Relaxed point defects in Ag3Al2V3O12 (Ia-3d)

Each is one defect in a periodic cell, named by the atoms that it adds and removes. Nearby atoms may have rearranged, and its site needn't be the most stable one. Unless it was free, the lattice is the bulk crystal's, which may come from another functional.

Ag in place of one V atom (Ag13Al8O48V11, charge -4), relaxed in r2SCAN:
80
Lattice="6.1281 6.1281 -6.1281 6.1281 6.1281 6.1281 6.1281 -6.1281 -6.1281" pbc="T T T"
O 11.73 0.463 -10.516
O 9.72 -1.32 -9.654
V 10.726 0 -9.192
O 13.418 2.529 -8.801
O 9.723 1.322 -8.73
O 11.729 -0.464 -7.869
V 12.178 3.054 -7.756
O 8.716 3.564 -7.449
O 12.872 4.306 -6.862
O 8.031 -0.389 -6.662
O 11.684 1.818 -6.605
O 10.525 5.524 -6.58
Al 6.215 0.145 -6.185
Ag 15.321 4.499 -6.162
V 9.269 -1.437 -6.137
Al 12.248 0.053 -6.111
Ag 9.191 1.628 -6.098
V 9.19 4.554 -6.082
Al 12.346 5.982 -6.073
O 7.854 5.553 -5.677
O 14.16 6.518 -5.596
O 10.539 -0.4 -5.509
O 6.742 1.821 -5.396
O 8.575 -2.334 -4.886
Ag 6.127 -3.035 -4.691
O 9.604 3.593 -4.7
Ag 12.219 2.981 -4.562
V 6.051 3.074 -4.501
O 12.211 5.178 -4.528
O 6.635 -0.476 -4.379
O 12.755 0.6 -4.324
O 9.239 7.588 -4.014
O 8.683 1.314 -3.539
O 4.781 2.448 -3.464
O 7.292 3.599 -3.456
Al 9.102 -3.121 -3.211
Ag 4.622 0.001 -3.066
V 7.659 0 -3.065
Ag 10.701 0.001 -3.065
Ag 7.816 6.126 -3.062
Ag 10.724 6.131 -3.081
Ag 13.624 6.13 -3.062
Al 3.072 3.049 -3.011
Al 9.105 3.123 -2.918
O 4.781 -2.445 -2.665
O 8.684 -1.313 -2.589
O 2.567 1.259 -2.463
O 10.924 2.612 -2.46
O 13.598 3.518 -2.49
O 9.247 4.671 -2.118
O 6.636 0.477 -1.75
O 12.201 7.073 -1.603
Ag 12.218 9.271 -1.567
V 12.259 3.11 -1.491
Ag 6.129 3.035 -1.438
O 9.603 8.66 -1.43
O 8.577 2.337 -1.243
O 3.638 3.541 -1.246
O 10.54 0.4 -0.62
O 12.734 1.743 -0.502
O 11.845 4.491 -0.532
O 7.853 6.701 -0.451
Ag 3.102 1.501 -0.084
V 9.27 1.438 0.008
V 9.189 7.702 -0.046
Al 12.25 12.202 -0.018
Ag 9.229 4.627 0.079
O 5.718 1.635 0.532
O 6.604 4.383 0.502
O 10.523 6.731 0.453
O 11.684 10.437 0.475
O 9.766 2.587 1.245
O 8.716 8.695 1.319
V 6.131 3.017 1.491
O 7.47 2.61 2.49
O 4.795 3.514 2.459
O 8.694 4.869 2.461
Al 9.2 3.081 3.01
V 7.661 6.128 3.064
O 6.627 5.527 4.323

Ag in place of one V atom (Ag13Al8O48V11, charge -3, atomic moments summing to 0.9 μB), loosely relaxed in r2SCAN:
80
Lattice="6.1281 6.1281 -6.1281 6.1281 6.1281 6.1281 6.1281 -6.1281 -6.1281" pbc="T T T"
O 11.744 0.467 -10.506
O 9.707 -1.312 -9.657
V 10.727 0 -9.193
O 13.421 2.528 -8.777
O 9.709 1.313 -8.728
O 11.744 -0.468 -7.879
V 12.184 3.054 -7.728
O 8.712 3.562 -7.442
O 12.871 4.309 -6.823
O 8.027 -0.411 -6.667
O 11.678 1.807 -6.6
O 10.529 5.534 -6.57
Al 6.217 0.132 -6.191
Ag 15.324 4.51 -6.169
V 9.261 -1.463 -6.138
Al 12.248 0.039 -6.112
Ag 9.195 1.618 -6.089
V 9.19 4.561 -6.087
Al 12.346 5.995 -6.067
O 7.856 5.564 -5.677
O 14.156 6.54 -5.591
O 10.532 -0.428 -5.524
O 6.742 1.819 -5.435
O 8.575 -2.366 -4.88
Ag 6.124 -3.024 -4.683
O 9.615 3.604 -4.707
Ag 12.223 2.986 -4.567
V 6.057 3.075 -4.53
O 12.209 5.199 -4.491
O 6.636 -0.478 -4.384
O 12.753 0.588 -4.326
O 9.241 7.559 -3.969
O 8.678 1.313 -3.545
O 4.789 2.461 -3.491
O 7.293 3.601 -3.48
Al 9.101 -3.117 -3.191
Ag 4.626 0 -3.066
V 7.655 0 -3.065
Ag 10.696 0.001 -3.065
Ag 7.806 6.128 -3.064
Ag 10.74 6.129 -3.071
Ag 13.632 6.128 -3.063
Al 3.074 3.047 -3.023
Al 9.102 3.118 -2.939
O 4.788 -2.459 -2.638
O 8.679 -1.313 -2.584
O 2.571 1.259 -2.471
O 10.92 2.62 -2.472
O 13.595 3.517 -2.499
O 9.245 4.699 -2.162
O 6.636 0.478 -1.745
O 12.204 7.054 -1.639
Ag 12.223 9.268 -1.562
V 12.258 3.108 -1.5
Ag 6.125 3.023 -1.446
O 9.614 8.651 -1.423
O 3.641 3.533 -1.253
O 8.576 2.368 -1.249
O 10.532 0.428 -0.605
O 11.833 4.491 -0.55
O 12.738 1.754 -0.501
O 7.856 6.691 -0.452
Ag 3.102 1.506 -0.058
V 9.262 1.464 0.008
V 9.19 7.694 -0.043
Al 12.248 12.217 -0.018
Ag 9.229 4.621 0.055
O 10.528 6.722 0.441
O 6.608 4.373 0.5
O 11.678 10.448 0.47
O 5.704 1.635 0.55
O 9.77 2.594 1.252
O 8.712 8.694 1.312
V 6.13 3.019 1.5
O 7.468 2.61 2.499
O 4.791 3.507 2.471
O 8.697 4.868 2.47
Al 9.202 3.081 3.021
V 7.662 6.128 3.064
O 6.624 5.54 4.324

Al in place of one O atom (Ag12Al9O47V12, charge +1, atomic moments summing to 1.8 μB), loosely relaxed in r2SCAN:
80
Lattice="6.1281 6.1281 -6.1281 6.1281 6.1281 6.1281 6.1281 -6.1281 -6.1281" pbc="T T T"
Al 10.901 1.519 -10.377
O 9.809 1.112 -8.915
O 10.976 3.372 -8.782
V 10.484 -0.567 -8.647
O 13.637 2.65 -8.567
O 9.786 -2.199 -7.598
V 12.251 3.02 -7.631
O 8.685 3.478 -7.406
O 11.777 1.652 -6.675
O 7.906 -0.435 -6.629
O 12.674 4.335 -6.596
V 9.221 4.574 -6.156
Ag 15.359 4.66 -6.184
V 9.239 -1.406 -6.11
Al 6.117 -0.031 -6.116
Ag 9.254 1.524 -6.093
Al 12.191 6.106 -6.124
O 7.936 5.638 -5.689
O 10.586 -0.461 -5.583
O 6.635 1.745 -5.606
O 5.634 4.422 -5.606
O 13.946 6.524 -5.573
O 8.855 -2.538 -4.867
O 9.765 3.577 -4.854
Ag 6.682 -3.151 -4.733
Ag 12.249 3.048 -4.617
V 6.128 3.073 -4.614
O 6.698 -0.614 -4.36
O 11.632 5.638 -4.371
O 15.714 4.73 -3.786
O 7.439 3.6 -3.651
O 8.667 1.291 -3.629
O 4.842 2.552 -3.566
Ag 6.97 6.552 -3.483
O 9.561 7.413 -3.527
O 13.525 8.59 -3.496
Ag 4.645 -0.04 -3.117
V 7.686 -0.02 -3.064
Ag 10.737 0.056 -3.133
Al 9.17 3.088 -3.106
Ag 13.739 6.041 -3.096
V 10.63 6.128 -3.048
Al 9.286 9.192 -2.97
O 10.911 2.489 -2.583
O 13.541 3.581 -2.61
O 8.775 -1.268 -2.512
O 2.612 1.319 -2.476
O 9.644 4.823 -2.547
O 6.647 0.489 -1.772
O 11.704 6.586 -1.753
O 5.901 5.337 -1.696
V 12.237 3.042 -1.602
Ag 6.203 2.945 -1.54
Ag 12.285 9.107 -1.468
O 8.623 2.568 -1.372
O 9.827 8.718 -1.223
O 12.832 1.698 -0.709
O 4.328 -0.505 -0.624
O 7.994 6.585 -0.561
O 11.791 4.278 -0.461
Ag 9.244 4.553 -0.087
V 8.987 1.533 -0.036
Ag 3.11 1.601 -0.001
Al 6.28 6.072 0.003
V 9.256 7.61 -0.006
O 10.68 0.672 0.25
O 5.565 1.781 0.483
O 6.731 4.33 0.638
O 10.519 6.569 0.596
O 8.641 8.595 1.257
O 9.63 2.664 1.356
V 6.134 3.026 1.576
O 6.73 6.685 1.757
O 4.872 3.574 2.615
O 8.696 4.874 2.626
Al 9.161 9.145 2.96
Al 9.093 3.11 3.087
V 7.681 6.174 3.088
O 6.544 5.536 4.269
Al 6.223 6.06 5.982

Al in place of one O atom (Ag12Al9O47V12, charge +3), loosely relaxed in r2SCAN:
80
Lattice="6.1281 6.1281 -6.1281 6.1281 6.1281 6.1281 6.1281 -6.1281 -6.1281" pbc="T T T"
O 13.47 2.431 -9.115
Al 9.098 3.03 -9.038
V 10.496 -0.078 -8.944
O 10.902 3.544 -8.563
O 9.587 1.32 -8.443
V 12.308 2.97 -7.766
O 9.61 -2.502 -7.499
O 8.57 3.688 -7.306
O 7.869 -0.487 -6.668
O 11.806 1.696 -6.732
O 12.845 4.23 -6.712
O 10.543 5.515 -6.593
O 6.737 -4.296 -6.222
V 9.142 -1.53 -6.167
Ag 15.473 4.566 -6.198
Al 12.355 5.981 -6.091
Ag 9.265 1.541 -6.011
V 9.175 4.651 -6.034
O 6.643 1.85 -5.672
O 10.438 -0.572 -5.557
O 14.067 6.507 -5.579
O 5.739 4.525 -5.484
O 7.97 5.977 -5.487
O 8.651 -2.79 -4.947
O 14.693 2.522 -4.902
O 9.674 3.585 -4.777
Ag 5.524 -2.5 -4.578
Ag 12.144 2.977 -4.631
V 6.128 3.091 -4.57
O 6.662 -0.434 -4.41
O 12.738 0.496 -4.393
O 11.705 5.49 -4.32
O 9.479 7.39 -3.759
O 15.691 4.85 -3.687
O 4.782 2.579 -3.617
O 8.713 1.305 -3.525
O 7.423 3.539 -3.5
O 13.498 8.659 -3.438
Ag 4.595 0.016 -3.181
Al 15.242 3.116 -3.202
Al 9.198 -3.029 -3.054
V 7.65 0.019 -3.056
Ag 10.706 0.003 -3.092
Ag 7.214 5.937 -3.079
V 10.639 6.127 -3.119
Al 9.195 3.052 -2.974
Ag 13.745 6.129 -3.042
O 8.642 -1.326 -2.598
O 10.984 2.521 -2.456
O 13.476 3.559 -2.541
O 9.64 4.865 -2.53
O 11.648 6.703 -1.84
O 6.611 0.484 -1.742
O 5.536 5.442 -1.675
Ag 6.239 3.012 -1.49
V 12.277 3.043 -1.451
Ag 12.12 9.248 -1.466
O 9.575 8.642 -1.349
O 8.713 2.536 -1.189
Ag 3.879 1.533 -0.773
O 11.748 4.41 -0.571
O 7.877 6.532 -0.562
O 10.598 0.547 -0.344
Al 12.243 6.237 -0.066
Ag 9.147 4.561 0.033
Al 6.114 6.039 0.01
V 9.125 7.604 -0.031
V 9.202 1.478 0.103
O 10.475 6.643 0.497
O 5.681 1.644 0.62
O 6.641 4.284 0.562
Al 1.826 1.655 1.309
O 9.652 2.436 1.468
V 6.119 3.009 1.604
O 4.794 3.553 2.59
O 8.703 4.813 2.572
V 7.663 6.124 3.008
O 8.632 7.468 3.522
O 6.639 5.663 4.336
Al 6.202 6.129 6.009

Al in place of one O atom (Ag12Al9O47V12, charge +5), loosely relaxed in r2SCAN:
80
Lattice="6.1281 6.1281 -6.1281 6.1281 6.1281 6.1281 6.1281 -6.1281 -6.1281" pbc="T T T"
V 10.201 0.248 -9.189
O 13.412 2.297 -9.22
Al 8.981 3.159 -8.776
O 10.811 3.382 -8.639
O 9.25 1.359 -8.253
O 11.527 -0.218 -8.216
V 12.282 2.893 -7.851
O 9.683 -2.419 -7.522
O 8.442 3.744 -7.156
O 12.794 4.205 -6.893
O 11.793 1.768 -6.66
O 7.851 -0.502 -6.641
O 10.499 5.517 -6.6
O 6.633 -4.316 -6.164
V 9.142 -1.519 -6.177
Al 12.192 -0.006 -6.156
Ag 15.568 4.43 -6.181
Al 12.346 5.929 -6.156
V 9.15 4.717 -5.927
Ag 9.19 1.562 -5.847
O 10.442 -0.497 -5.671
O 6.548 1.964 -5.675
O 14.129 6.338 -5.716
O 7.932 6.029 -5.398
O 5.699 4.689 -5.333
O 8.712 -2.831 -4.972
O 14.649 2.569 -4.879
O 9.678 3.626 -4.723
Ag 5.294 -2.414 -4.572
Ag 12.148 2.98 -4.602
V 6.111 3.193 -4.522
O 16.494 7.464 -4.526
O 6.659 -0.349 -4.413
O 11.707 5.463 -4.363
O 9.535 7.38 -3.768
O 4.744 2.69 -3.615
O 15.523 4.951 -3.62
O 8.738 1.319 -3.399
O 7.457 3.513 -3.444
Ag 10.728 -0.021 -3.212
Ag 4.61 0.133 -3.172
Al 15.207 3.162 -3.162
V 10.678 6.13 -3.119
Ag 13.581 6.119 -3.09
V 7.66 0.003 -3.049
Al 9.245 3.045 -2.889
O 8.65 -1.373 -2.687
Ag 7.515 5.747 -2.73
O 9.696 4.866 -2.482
O 11.019 2.556 -2.445
O 13.473 3.574 -2.416
O 6.597 0.487 -1.756
O 11.658 6.741 -1.822
Ag 6.243 2.991 -1.54
Ag 12.098 9.25 -1.495
V 12.248 3.071 -1.37
O 9.528 8.624 -1.391
O 8.911 2.534 -0.931
O 10.575 0.325 -0.794
Ag 3.889 1.58 -0.732
O 11.705 4.439 -0.486
O 7.843 6.546 -0.54
Al 12.219 6.283 -0.042
V 9.09 7.643 -0.02
V 9.365 1.189 0.077
Ag 9.07 4.495 0.204
O 6.539 4.323 0.343
O 10.42 6.673 0.5
O 5.761 1.605 0.593
Al 1.786 1.663 1.349
V 6.22 3.018 1.463
O 6.615 6.588 1.74
O 7.66 2.595 2.334
O 4.952 3.488 2.569
O 8.77 4.846 2.624
Al 3.163 3.086 3.01
V 7.701 6.17 3.012
O 8.641 7.522 3.554
O 6.742 5.624 4.332
Al 6.205 6.129 5.941

Al in place of one O atom (Ag12Al9O47V12, charge -1, atomic moments summing to 1.8 μB), loosely relaxed in r2SCAN:
80
Lattice="6.1281 6.1281 -6.1281 6.1281 6.1281 6.1281 6.1281 -6.1281 -6.1281" pbc="T T T"
Al 10.842 1.2 -10.435
Al 9.234 3.022 -9.178
O 9.88 1.196 -8.905
O 11.02 3.569 -8.686
O 13.66 2.678 -8.535
V 10.373 -0.631 -8.31
O 9.687 -2.346 -7.565
V 12.285 3.079 -7.606
O 8.717 3.469 -7.434
O 7.838 -0.388 -6.714
O 11.805 1.714 -6.651
O 12.753 4.379 -6.555
V 9.251 4.561 -6.184
V 9.125 -1.389 -6.06
Ag 9.238 1.5 -6.121
Ag 15.319 4.619 -6.116
Al 12.211 6.127 -6.105
O 7.957 5.611 -5.756
O 10.593 -0.413 -5.614
O 6.627 1.758 -5.609
O 5.647 4.409 -5.644
O 13.956 6.601 -5.591
O 9.744 3.57 -4.85
O 8.833 -2.618 -4.782
Ag 6.615 -3.292 -4.675
Ag 12.203 3.028 -4.611
V 6.112 3.085 -4.622
O 6.727 -0.6 -4.369
O 11.666 5.621 -4.363
O 7.414 3.635 -3.656
O 15.666 4.793 -3.704
O 8.636 1.326 -3.603
O 4.821 2.557 -3.594
Ag 6.967 6.479 -3.526
O 9.598 7.401 -3.519
O 13.603 8.6 -3.544
Ag 10.751 0.072 -3.195
Ag 4.66 -0.016 -3.097
V 7.689 -0.009 -3.054
Al 9.128 3.119 -3.1
Al 15.268 3.081 -3.149
V 10.642 6.12 -3.052
Ag 13.781 6.104 -3.115
Al 9.284 9.204 -3.013
O 13.466 3.552 -2.647
O 9.626 4.837 -2.552
O 8.799 -1.226 -2.5
O 2.606 1.295 -2.524
O 10.836 2.481 -2.543
O 6.648 0.512 -1.765
O 11.687 6.592 -1.752
O 5.976 5.412 -1.697
V 12.198 3.035 -1.603
Ag 6.105 2.985 -1.55
Ag 12.333 9.078 -1.508
O 8.534 2.668 -1.368
O 9.836 8.721 -1.242
O 12.797 1.679 -0.741
O 4.358 -0.482 -0.592
O 8.011 6.609 -0.538
O 11.773 4.267 -0.447
V 8.992 1.573 -0.107
Ag 3.112 1.639 -0.034
Ag 9.249 4.55 -0.013
Al 6.262 6.091 -0.001
Al 12.241 6.088 0.002
V 9.271 7.633 -0.006
O 10.61 0.548 0.116
O 5.582 1.788 0.506
O 6.741 4.331 0.633
O 10.526 6.572 0.594
O 9.76 2.579 1.313
O 8.647 8.613 1.259
V 6.165 3.035 1.584
O 6.753 6.672 1.743
O 4.909 3.576 2.64
O 8.743 4.824 2.571
V 7.722 6.124 3.049
O 6.58 5.512 4.237
Al 6.236 6.054 5.948

Al in place of one O atom (Ag12Al9O47V12, charge +2, atomic moments summing to 0.9 μB), loosely relaxed in r2SCAN:
80
Lattice="6.1281 6.1281 -6.1281 6.1281 6.1281 6.1281 6.1281 -6.1281 -6.1281" pbc="T T T"
Al 10.951 1.713 -10.167
O 9.792 1.054 -8.88
O 10.959 3.242 -8.847
V 10.402 -0.629 -8.628
O 13.613 2.636 -8.569
O 9.776 -2.225 -7.608
V 12.253 3.036 -7.617
O 8.662 3.496 -7.383
O 11.795 1.678 -6.657
O 7.89 -0.45 -6.627
O 12.692 4.372 -6.62
Ag 15.353 4.649 -6.196
V 9.229 -1.408 -6.119
Ag 9.214 1.526 -6.09
V 9.221 4.591 -6.14
O 10.583 -0.454 -5.644
O 6.621 1.751 -5.598
O 7.95 5.668 -5.645
O 13.98 6.58 -5.597
O 5.663 4.457 -5.545
O 8.878 -2.534 -4.866
O 9.769 3.581 -4.86
Ag 6.74 -3.152 -4.8
V 6.135 3.072 -4.586
Ag 12.262 3.061 -4.636
O 6.696 -0.616 -4.353
O 11.641 5.655 -4.385
O 15.685 4.711 -3.819
O 8.694 1.266 -3.634
O 4.827 2.55 -3.574
O 7.454 3.543 -3.59
Ag 7.047 6.58 -3.485
O 9.566 7.409 -3.513
O 13.492 8.6 -3.487
Ag 10.747 0.035 -3.179
Ag 4.64 0.003 -3.116
V 7.685 -0.022 -3.058
Al 9.202 3.052 -3.116
Ag 13.706 6.028 -3.109
V 10.63 6.114 -3.048
Al 9.289 9.193 -2.965
O 10.941 2.48 -2.628
O 13.543 3.59 -2.608
O 8.76 -1.28 -2.5
O 2.592 1.314 -2.484
O 9.651 4.794 -2.549
O 6.64 0.518 -1.78
O 5.89 5.398 -1.793
O 11.689 6.579 -1.749
V 12.234 3.043 -1.616
Ag 6.277 2.97 -1.543
Ag 12.242 9.119 -1.441
O 8.751 2.42 -1.318
O 9.82 8.723 -1.222
O 12.822 1.691 -0.726
O 4.333 -0.517 -0.643
O 7.989 6.58 -0.588
O 11.765 4.267 -0.465
Ag 9.215 4.563 -0.14
Al 6.061 0.002 -0.015
Ag 3.128 1.603 -0.024
Al 6.277 6.077 -0.033
Al 12.227 6.092 0.021
V 9.247 7.601 -0.013
V 9.112 1.512 0.071
O 10.697 0.692 0.304
O 5.56 1.787 0.472
O 6.72 4.324 0.581
O 10.504 6.562 0.602
O 8.613 8.58 1.244
O 9.573 2.673 1.384
V 6.121 3.037 1.558
O 6.715 6.659 1.744
O 4.873 3.592 2.602
O 8.689 4.888 2.619
Al 9.142 9.124 2.943
Al 9.014 3.16 3.123
V 7.655 6.174 3.089
O 6.54 5.523 4.288
Al 6.249 6.07 5.999

Al in place of one O atom (Ag12Al9O47V12, charge +4, atomic moments summing to 0.9 μB), loosely relaxed in r2SCAN:
80
Lattice="6.1281 6.1281 -6.1281 6.1281 6.1281 6.1281 6.1281 -6.1281 -6.1281" pbc="T T T"
O 10.761 1.03 -10.671
V 10.32 0.179 -9.196
O 13.41 2.329 -9.216
Al 8.991 3.18 -8.78
O 10.82 3.477 -8.657
O 9.353 1.385 -8.366
O 11.573 -0.315 -8.107
V 12.278 2.941 -7.864
O 9.673 -2.423 -7.506
O 8.436 3.728 -7.155
O 12.791 4.226 -6.866
O 11.787 1.786 -6.707
O 7.844 -0.5 -6.626
O 10.462 5.532 -6.55
O 6.692 -4.262 -6.203
V 9.142 -1.514 -6.164
Al 12.17 -0.013 -6.194
Ag 15.513 4.531 -6.235
Al 12.361 5.952 -6.11
Ag 9.192 1.575 -5.894
V 9.094 4.736 -5.911
O 6.566 1.898 -5.668
O 10.424 -0.482 -5.644
O 14.097 6.382 -5.599
O 5.705 4.585 -5.41
O 7.872 6.038 -5.334
O 8.737 -2.819 -4.95
O 14.65 2.579 -4.895
Ag 5.191 -2.612 -4.666
O 9.65 3.648 -4.724
Ag 12.135 2.981 -4.623
V 6.109 3.142 -4.537
O 6.615 -0.412 -4.383
O 11.723 5.461 -4.342
O 9.536 7.393 -3.754
O 4.746 2.646 -3.606
O 15.576 4.92 -3.632
O 8.704 1.309 -3.454
O 7.443 3.515 -3.47
Ag 10.728 0.015 -3.161
Ag 4.597 0.066 -3.185
Al 15.216 3.168 -3.179
V 10.684 6.134 -3.116
Ag 13.643 6.19 -3.059
V 7.641 -0.002 -3.047
Al 9.225 3.034 -2.875
O 8.643 -1.368 -2.679
Ag 7.533 5.759 -2.747
O 11.033 2.572 -2.484
O 9.702 4.873 -2.494
O 13.48 3.619 -2.45
O 11.666 6.727 -1.819
O 6.61 0.488 -1.724
Ag 6.247 2.98 -1.546
Ag 12.098 9.28 -1.47
V 12.264 3.085 -1.408
O 9.53 8.638 -1.376
O 8.866 2.572 -1.043
O 10.566 0.362 -0.822
Ag 3.885 1.566 -0.775
O 11.701 4.432 -0.501
O 7.837 6.543 -0.53
Al 12.214 0.06 -0.109
Al 12.208 6.246 -0.022
V 9.086 7.642 -0.019
V 9.314 1.273 0.1
Ag 9.026 4.464 0.202
O 6.512 4.319 0.351
O 10.408 6.657 0.497
O 5.721 1.622 0.613
Al 1.792 1.682 1.351
V 6.213 3.025 1.478
O 6.584 6.582 1.739
O 7.687 2.603 2.305
O 4.964 3.496 2.603
O 8.733 4.866 2.642
Al 3.173 3.095 3.026
V 7.661 6.19 3.037
O 8.619 7.547 3.536
O 6.768 5.692 4.408

Al in place of one O atom (Ag12Al9O47V12, charge -2, atomic moments summing to 0.9 μB), loosely relaxed in r2SCAN:
80
Lattice="6.1281 6.1281 -6.1281 6.1281 6.1281 6.1281 6.1281 -6.1281 -6.1281" pbc="T T T"
Al 11.003 1.702 -10.183
O 9.853 1.107 -8.869
O 11.056 3.271 -8.888
V 10.337 -0.655 -8.462
O 13.656 2.623 -8.522
O 9.762 -2.368 -7.633
V 12.291 3.044 -7.606
O 8.736 3.465 -7.437
O 7.845 -0.372 -6.618
O 11.806 1.708 -6.618
O 12.746 4.373 -6.596
V 9.282 -1.269 -6.196
V 9.232 4.588 -6.174
Ag 15.479 4.713 -6.2
Ag 9.292 1.534 -6.117
O 7.946 5.673 -5.698
O 6.605 1.793 -5.641
O 5.655 4.428 -5.569
O 13.994 6.524 -5.62
O 10.596 -0.369 -5.487
O 9.003 -2.651 -5.008
Ag 6.946 -3.393 -4.838
O 9.699 3.587 -4.835
Ag 12.197 3.03 -4.625
V 6.115 3.076 -4.594
O 6.558 -0.543 -4.392
O 11.652 5.617 -4.397
O 15.656 4.703 -3.761
O 8.612 1.309 -3.688
O 4.812 2.5 -3.612
O 7.403 3.617 -3.58
O 9.607 7.391 -3.531
O 13.541 8.567 -3.503
Ag 7.068 6.482 -3.381
Al 15.265 3.022 -3.175
Ag 4.589 -0.05 -3.147
V 7.624 0.003 -3.144
Al 9.13 3.077 -3.097
V 10.648 6.103 -3.068
Ag 13.773 6.066 -3.147
O 8.687 -1.31 -2.778
O 13.505 3.594 -2.657
O 10.865 2.512 -2.642
O 2.579 1.307 -2.529
O 9.623 4.83 -2.537
Ag 10.458 0.119 -2.241
O 6.634 0.491 -1.796
O 11.714 6.596 -1.787
V 12.195 3.081 -1.658
O 5.875 5.428 -1.677
Ag 6.171 2.978 -1.538
Ag 12.267 9.147 -1.487
O 8.633 2.525 -1.346
O 9.795 8.763 -1.286
O 12.733 1.679 -0.83
O 4.371 -0.502 -0.653
O 11.761 4.281 -0.477
O 7.964 6.586 -0.542
Ag 3.213 1.589 -0.173
Al 0.114 -0.038 -0.082
V 9.107 1.451 -0.058
Ag 9.225 4.53 -0.057
V 9.225 7.649 -0.063
Al 6.107 -0.021 -0.03
Al 6.222 6.089 0.043
Al 12.223 6.103 -0.019
O 5.628 1.756 0.478
O 10.488 6.605 0.509
O 10.829 0.677 0.587
O 6.734 4.337 0.615
O 8.622 8.607 1.222
O 9.667 2.663 1.359
V 6.162 3.021 1.555
O 6.679 6.669 1.796
O 4.915 3.546 2.616
O 8.667 4.848 2.616
Al 3.163 3.069 3.004
Al 9.084 3.094 3.066
V 7.634 6.147 3.102
O 6.518 5.495 4.314

Al in place of one Ag atom (Ag11Al9O48V12, charge +2), relaxed in r2SCAN:
80
Lattice="6.1281 6.1281 -6.1281 6.1281 6.1281 6.1281 6.1281 -6.1281 -6.1281" pbc="T T T"
O 11.801 0.594 -10.573
O 9.877 -1.272 -9.671
V 10.9 0.031 -9.248
Al 9.211 3.02 -9.181
O 9.828 1.251 -8.674
O 13.556 2.239 -8.682
V 12.27 3.025 -7.645
O 8.703 3.513 -7.424
O 7.918 -0.506 -6.714
O 10.494 5.575 -6.653
O 11.753 1.745 -6.643
O 12.79 4.299 -6.606
V 9.207 -1.544 -6.196
Ag 15.346 4.633 -6.151
Al 6.164 0.02 -6.134
V 9.164 4.588 -6.134
Al 12.243 6.077 -6.12
Ag 9.22 1.539 -6.049
O 10.553 -0.521 -5.811
O 6.667 1.775 -5.711
O 7.874 5.646 -5.679
O 13.995 6.586 -5.566
O 8.678 -2.564 -4.881
O 14.758 2.642 -4.841
O 9.634 3.627 -4.773
V 6.083 3.053 -4.665
Ag 6.115 -3.009 -4.62
Ag 12.189 2.948 -4.561
O 6.645 -0.509 -4.381
O 11.625 5.538 -4.312
O 4.792 2.494 -3.653
O 7.321 3.515 -3.583
O 13.559 8.609 -3.564
O 8.718 1.261 -3.546
O 9.38 7.293 -3.453
Al 9.163 -3.07 -3.11
V 7.648 -0.025 -3.059
Ag 10.706 0.06 -3.114
Al 15.324 3.081 -3.082
V 10.603 6.047 -3.055
Ag 13.827 6.136 -3.083
Ag 4.593 0.022 -3.013
Al 9.054 3.1 -3.03
O 4.893 -2.566 -2.567
O 10.868 2.806 -2.557
O 13.567 3.666 -2.585
O 8.579 -1.398 -2.54
O 9.186 5.028 -2.497
Al 7.897 6.497 -2.422
O 6.209 5.784 -2
O 6.625 0.487 -1.758
O 11.634 6.6 -1.828
V 12.248 3.147 -1.567
Ag 12.29 9.223 -1.562
Ag 6.084 2.963 -1.522
O 8.591 2.558 -1.261
O 3.637 3.544 -1.34
O 9.739 8.692 -1.29
O 10.458 0.527 -0.586
O 12.733 1.802 -0.607
O 8.014 6.643 -0.595
O 11.723 4.418 -0.501
Al 12.244 0.013 -0.082
Ag 3.016 1.518 -0.071
V 9.152 1.51 -0.001
Al 6.21 6.069 -0.03
V 9.277 7.749 0.057
Ag 9.309 4.563 0.162
O 6.663 4.294 0.48
O 10.514 6.674 0.548
O 11.703 10.509 0.46
O 5.557 1.69 0.569
O 9.715 2.509 1.304
V 6.13 3.009 1.534
O 6.682 6.628 1.691
O 4.802 3.495 2.543
O 8.707 4.799 2.55
V 7.667 6.107 3.029
O 8.654 7.428 3.55
O 6.584 5.596 4.282
